Relaxed structures: ZnPS3 on GaSe

In the stack, the two sheets are strained by up to about 3% to share a cell.

The stack (Ga14P6S18Se14Zn6), relaxed in r2SCAN+rVV10:
58
Lattice="10.1097 0 0 -5.0548 8.7552 0 0 0 25.5181" pbc="T T F"
Se 4.332 0.833 7.023
Se 0.724 2.083 7.026
Se 7.222 3.334 7.023
Se 3.611 4.586 7.022
Se 0 5.836 7.023
Se -3.612 7.085 7.025
Se 2.888 8.34 7.025
Ga 6.498 1.254 8.158
Ga 2.893 2.5 8.158
Ga -0.721 3.753 8.156
Ga 5.774 5 8.157
Ga 2.166 6.254 8.156
Ga -1.445 7.502 8.156
Ga -5.055 8.754 8.157
Ga 6.496 1.252 10.596
Ga 2.894 2.502 10.595
Ga -0.723 3.752 10.596
Ga 5.776 5 10.594
Ga 2.169 6.253 10.596
Ga -1.445 7.505 10.597
Ga 5.054 8.752 10.592
Se 4.332 0.832 11.735
Se 0.727 2.082 11.719
Se 7.221 3.338 11.732
Se 3.613 4.585 11.737
Se 0.003 5.837 11.733
Se -3.616 7.081 11.729
Se 2.884 8.342 11.727
S 0.307 2.117 15.32
S 3.677 2.117 15.303
S 7.053 2.102 15.307
S -1.378 5.028 15.302
S 1.999 5.029 15.298
S 5.371 5.033 15.298
S 3.687 7.943 15.309
S -3.05 7.955 15.31
S 0.313 7.951 15.296
P 0.314 0.168 15.825
P 5.367 3.085 15.814
P 0.311 6.003 15.812
Zn 3.674 0.17 16.93
Zn 7.044 0.172 16.931
Zn -1.379 3.089 16.932
Zn 1.992 3.089 16.932
Zn -3.064 6.006 16.93
Zn 3.677 6.008 16.931
P 0.313 0.168 18.019
P 5.367 3.087 18.012
P 0.311 6.005 18.01
S 1.999 1.142 18.539
S 5.366 1.142 18.536
S 8.737 1.139 18.539
S 0.313 4.061 18.536
S 3.683 4.061 18.535
S 7.053 4.059 18.535
S -1.371 6.978 18.535
S 1.997 6.978 18.533
S 5.369 6.976 18.538
